Relaxed structures: P-3m1 ZrTe2(0001) on Amm2 BaTiO3(100)

6 cells of ZrTe2(0001) on 5 of BaTiO3(100), with [11-20] along [011]; the film is strained by +0.6% and −3.2% in the plane and +1.1% along its normal. The learned potential PET-MAD placed the film on the substrate, for up to three pairs of terminations. DFT then relaxed up to 6 Å on each side of the interface, with the rest of the substrate held and the rest of the film rigid, and the same atoms of each slab alone.

The interface (25 Ba, 75 O, 24 Te, 25 Ti and 12 Zr atoms), relaxed in r2SCAN+rVV10:
161
Lattice="4.0134 0 0 0.0528 20.0669 0 0 0 44.8" pbc="T T F"
O 2.101 0.146 6.573
O 0.157 2.098 6.572
O 2.112 4.159 6.573
O 0.167 6.111 6.572
O 2.122 8.173 6.573
O 0.178 10.124 6.572
O 2.133 12.186 6.573
O 0.189 14.138 6.572
O 2.143 16.2 6.573
O 0.199 18.151 6.572
Ti 1.956 1.95 6.692
Ti 1.967 5.963 6.692
Ti 1.977 9.977 6.692
Ti 1.988 13.99 6.692
Ti 1.998 18.004 6.692
Ba 0.008 0.006 8.49
Ba 0.019 4.019 8.49
Ba 0.029 8.033 8.49
Ba 0.04 12.046 8.49
Ba 0.051 16.06 8.49
O 2.075 2.068 8.571
O 2.085 6.081 8.571
O 2.096 10.095 8.571
O 2.106 14.108 8.571
O 2.117 18.122 8.571
O 2.066 0.1 10.558
Ti 1.951 1.947 10.574
O 0.108 2.064 10.558
O 2.077 4.114 10.558
Ti 1.962 5.961 10.574
O 0.118 6.078 10.558
O 2.088 8.127 10.558
Ti 1.972 9.974 10.574
O 0.129 10.091 10.558
O 2.098 12.14 10.558
Ti 1.983 13.988 10.574
O 0.14 14.105 10.558
O 2.109 16.154 10.558
Ti 1.994 18.001 10.574
O 0.15 18.118 10.558
Ba 0.005 0.005 12.539
O 2.067 2.062 12.539
Ba 0.016 4.019 12.539
O 2.078 6.075 12.539
Ba 0.026 8.032 12.539
O 2.088 10.088 12.539
Ba 0.037 12.045 12.539
O 2.099 14.102 12.539
Ba 0.048 16.059 12.539
O 2.109 18.115 12.539
O 2.055 0.081 14.525
Ti 1.97 1.965 14.525
O 0.087 2.055 14.525
O 2.066 4.095 14.525
Ti 1.981 5.979 14.525
O 0.097 6.069 14.525
O 2.077 8.108 14.525
Ti 1.992 9.992 14.525
O 0.108 10.082 14.525
O 2.087 12.122 14.525
Ti 2.002 14.005 14.525
O 0.119 14.095 14.525
O 2.098 16.135 14.525
Ti 2.013 18.019 14.525
O 0.129 18.109 14.525
Ba 0.005 0.005 16.511
O 2.067 2.062 16.511
Ba 0.016 4.019 16.511
O 2.078 6.075 16.511
Ba 0.026 8.032 16.511
O 2.088 10.088 16.511
Ba 0.037 12.045 16.511
O 2.099 14.102 16.511
Ba 0.048 16.059 16.511
O 2.109 18.115 16.511
O 2.055 0.081 18.496
Ti 1.97 1.965 18.496
O 0.087 2.055 18.496
O 2.066 4.095 18.496
Ti 1.981 5.979 18.496
O 0.097 6.069 18.496
O 2.077 8.108 18.496
Ti 1.992 9.992 18.496
O 0.108 10.082 18.496
O 2.087 12.122 18.496
Ti 2.002 14.005 18.496
O 0.119 14.095 18.496
O 2.098 16.135 18.496
Ti 2.013 18.019 18.496
O 0.129 18.109 18.496
O 2.067 2.064 20.445
O 2.075 6.072 20.448
O 2.088 10.082 20.446
O 2.097 14.103 20.442
O 2.108 18.11 20.444
Ba 0.009 0.006 20.47
Ba 0.019 4.029 20.473
Ba 0.03 8.03 20.474
Ba 0.041 12.053 20.471
Ba 0.052 16.063 20.474
O 2.048 0.064 22.475
Ti 1.985 1.996 22.515
O 0.072 2.055 22.48
O 2.061 4.077 22.492
Ti 1.996 6.001 22.541
O 0.081 6.06 22.503
O 2.072 8.083 22.493
Ti 2.007 10.005 22.517
O 0.093 10.062 22.48
O 2.08 12.104 22.477
Ti 2.019 14.035 22.533
O 0.102 14.092 22.491
O 2.093 16.114 22.49
Ti 2.03 18.034 22.532
O 0.112 18.095 22.489
Ba 0.007 0.016 24.364
O 2.068 2.055 24.378
Ba 0.012 4.015 24.419
O 2.075 6.071 24.4
Ba 0.022 8.034 24.422
O 2.089 10.09 24.378
Ba 0.038 12.04 24.365
O 2.097 14.099 24.388
Ba 0.043 16.061 24.431
O 2.108 18.113 24.388
Te 1.989 2.64 27.794
Te 4.005 6.014 27.777
Te 2.007 9.382 27.791
Te 4.022 12.752 27.905
Te 2.026 16.042 27.891
Te 4.039 19.355 27.894
Zr 3.997 3.755 29.586
Zr 2 7.098 29.588
Zr 4.015 10.424 29.619
Zr 1.982 0.428 29.659
Zr 2.017 13.787 29.718
Zr 4.033 17.122 29.702
Te 3.99 1.53 31.422
Te 1.992 4.843 31.373
Te 4.008 8.159 31.386
Te 2.009 11.485 31.427
Te 4.025 14.868 31.491
Te 2.028 18.239 31.458
Te 1.982 2.567 34.619
Te 3.998 5.911 34.619
Te 2 9.256 34.619
Te 4.015 12.6 34.619
Te 2.018 15.945 34.619
Te 4.033 19.289 34.619
Zr 1.979 0.322 36.409
Zr 3.994 3.666 36.409
Zr 1.996 7.011 36.409
Zr 4.012 10.355 36.409
Zr 2.014 13.7 36.409
Zr 4.03 17.044 36.409
Te 3.986 1.407 38.204
Te 1.988 4.752 38.204
Te 4.004 8.096 38.204
Te 2.006 11.44 38.204
Te 4.021 14.785 38.204
Te 2.024 18.13 38.204

The strained slab of P-3m1 ZrTe2(0001) alone (24 Te and 12 Zr atoms), relaxed in r2SCAN+rVV10:
36
Lattice="4.0134 0 0 0.0528 20.0669 0 0 0 24" pbc="T T F"
Te 1.989 2.66 6.79
Te 4.004 6.004 6.79
Te 2.005 9.347 6.789
Te 4.022 12.69 6.787
Te 2.024 16.035 6.787
Te 4.037 19.381 6.788
Zr 1.979 0.398 8.582
Zr 3.999 3.744 8.584
Zr 1.997 7.087 8.585
Zr 4.017 10.432 8.583
Zr 2.02 13.776 8.582
Zr 4.028 17.122 8.58
Te 3.991 1.496 10.371
Te 1.993 4.843 10.375
Te 4.01 8.186 10.373
Te 2.01 11.531 10.372
Te 4.027 14.876 10.369
Te 2.029 18.221 10.371
Te 1.993 2.575 13.628
Te 4.009 5.919 13.628
Te 2.011 9.264 13.628
Te 4.026 12.608 13.628
Te 2.028 15.953 13.628
Te 4.044 19.297 13.628
Zr 1.99 0.33 15.418
Zr 4.005 3.674 15.418
Zr 2.007 7.019 15.418
Zr 4.023 10.363 15.418
Zr 2.025 13.707 15.418
Zr 4.04 17.052 15.418
Te 3.997 1.415 17.213
Te 1.999 4.76 17.213
Te 4.015 8.104 17.213
Te 2.017 11.448 17.213
Te 4.032 14.793 17.213
Te 2.034 18.137 17.213

The interface (25 Ba, 75 O, 24 Te, 25 Ti and 12 Zr atoms), relaxed in r2SCAN+rVV10:
161
Lattice="4.0134 0 0 0.0528 20.0669 0 0 0 44.8" pbc="T T F"
O 2.067 2.065 6.775
Ba 0.015 4.011 6.822
O 2.078 6.078 6.775
Ba 0.026 8.024 6.822
O 2.089 10.092 6.775
Ba 0.036 12.038 6.822
O 2.099 14.105 6.775
Ba 0.047 16.051 6.822
O 2.11 18.118 6.775
Ba 0.057 20.064 6.822
O 2.048 0.068 8.682
O 0.071 2.046 8.682
Ti 1.984 1.973 8.667
O 2.058 4.082 8.682
Ti 1.995 5.987 8.667
O 0.082 6.06 8.682
O 2.069 8.095 8.682
Ti 2.005 10 8.667
O 0.092 10.073 8.682
O 2.079 12.108 8.682
Ti 2.016 14.013 8.667
O 0.103 14.087 8.682
O 2.09 16.122 8.682
Ti 2.026 18.027 8.667
O 0.113 18.1 8.682
Ba 0.006 0.003 10.718
O 2.067 2.062 10.71
Ba 0.017 4.017 10.718
O 2.077 6.075 10.71
Ba 0.027 8.03 10.718
O 2.088 10.089 10.71
Ba 0.038 12.043 10.718
O 2.098 14.102 10.71
Ba 0.048 16.057 10.718
O 2.109 18.116 10.71
O 2.055 0.081 12.68
Ti 1.97 1.965 12.68
O 0.087 2.055 12.68
O 2.066 4.095 12.68
Ti 1.981 5.979 12.68
O 0.097 6.069 12.68
O 2.077 8.108 12.68
Ti 1.992 9.992 12.68
O 0.108 10.082 12.68
O 2.087 12.122 12.68
Ti 2.002 14.005 12.68
O 0.119 14.095 12.68
O 2.098 16.135 12.68
Ti 2.013 18.019 12.68
O 0.129 18.109 12.68
Ba 0.005 0.005 14.666
O 2.067 2.062 14.666
Ba 0.016 4.019 14.666
O 2.078 6.075 14.666
Ba 0.026 8.032 14.666
O 2.088 10.088 14.666
Ba 0.037 12.045 14.666
O 2.099 14.102 14.666
Ba 0.048 16.059 14.666
O 2.109 18.115 14.666
O 2.055 0.081 16.652
Ti 1.97 1.965 16.652
O 0.087 2.055 16.652
O 2.066 4.095 16.652
Ti 1.981 5.979 16.652
O 0.097 6.069 16.652
O 2.077 8.108 16.652
Ti 1.992 9.992 16.652
O 0.108 10.082 16.652
O 2.087 12.122 16.652
Ti 2.002 14.005 16.652
O 0.119 14.095 16.652
O 2.098 16.135 16.652
Ti 2.013 18.019 16.652
O 0.129 18.109 16.652
Ba 0.005 0.005 18.637
O 2.067 2.062 18.637
Ba 0.016 4.019 18.637
O 2.078 6.075 18.637
Ba 0.026 8.032 18.637
O 2.088 10.088 18.637
Ba 0.037 12.045 18.637
O 2.099 14.102 18.637
Ba 0.048 16.059 18.637
O 2.109 18.115 18.637
O 2.062 0.085 20.616
Ti 1.952 1.94 20.597
O 0.101 2.054 20.606
O 2.071 4.117 20.615
Ti 1.966 5.969 20.611
O 0.112 6.082 20.622
O 2.086 8.121 20.618
Ti 1.975 9.97 20.601
O 0.124 10.083 20.618
O 2.095 12.14 20.622
Ti 1.984 13.999 20.596
O 0.134 14.104 20.616
O 2.107 16.148 20.619
Ti 1.996 18.007 20.615
O 0.145 18.109 20.624
O 2.078 2.072 22.572
O 2.087 6.086 22.625
O 2.096 10.079 22.608
O 2.106 14.134 22.602
O 2.118 18.115 22.63
Ba 0.015 4.035 22.654
Ba 0.03 8.02 22.707
Ba 0.042 12.047 22.667
Ba 0.049 16.078 22.691
Ba 0.058 20.061 22.695
Ti 1.947 1.973 24.439
O 0.13 2.102 24.492
Ti 1.957 5.931 24.527
Ti 1.979 9.982 24.477
O 2.125 12.18 24.527
Ti 1.986 13.992 24.461
Ti 1.992 17.993 24.537
O 2.088 0.173 24.584
O 2.097 4.118 24.573
O 0.162 6.085 24.613
O 2.116 8.179 24.621
O 0.165 10.14 24.591
O 0.174 14.12 24.579
O 2.137 16.183 24.625
O 0.192 18.137 24.621
Te 0.186 2.143 27.636
Te 2.235 18.808 27.607
Te 2.204 5.53 27.661
Te 0.195 8.821 27.674
Te 2.22 12.182 27.701
Te 0.215 15.506 27.683
Zr 2.194 3.224 29.413
Zr 0.229 19.925 29.388
Zr 0.195 6.601 29.48
Zr 2.206 9.918 29.461
Zr 0.211 13.254 29.495
Zr 2.224 16.564 29.472
Te 2.184 0.949 31.173
Te 0.187 4.302 31.215
Te 0.219 17.708 31.231
Te 2.202 7.662 31.269
Te 0.202 10.995 31.271
Te 2.22 14.346 31.289
Te 0.169 2.048 34.432
Te 2.184 5.393 34.432
Te 0.186 8.737 34.432
Te 2.202 12.082 34.432
Te 0.204 15.426 34.432
Te 2.219 18.771 34.432
Zr 2.181 3.148 36.221
Zr 0.183 6.492 36.221
Zr 2.198 9.836 36.221
Zr 0.201 13.181 36.221
Zr 2.216 16.526 36.221
Zr 0.218 19.87 36.221
Te 2.173 0.889 38.016
Te 0.175 4.233 38.016
Te 2.19 7.578 38.016
Te 0.192 10.922 38.016
Te 2.208 14.267 38.016
Te 0.21 17.611 38.016
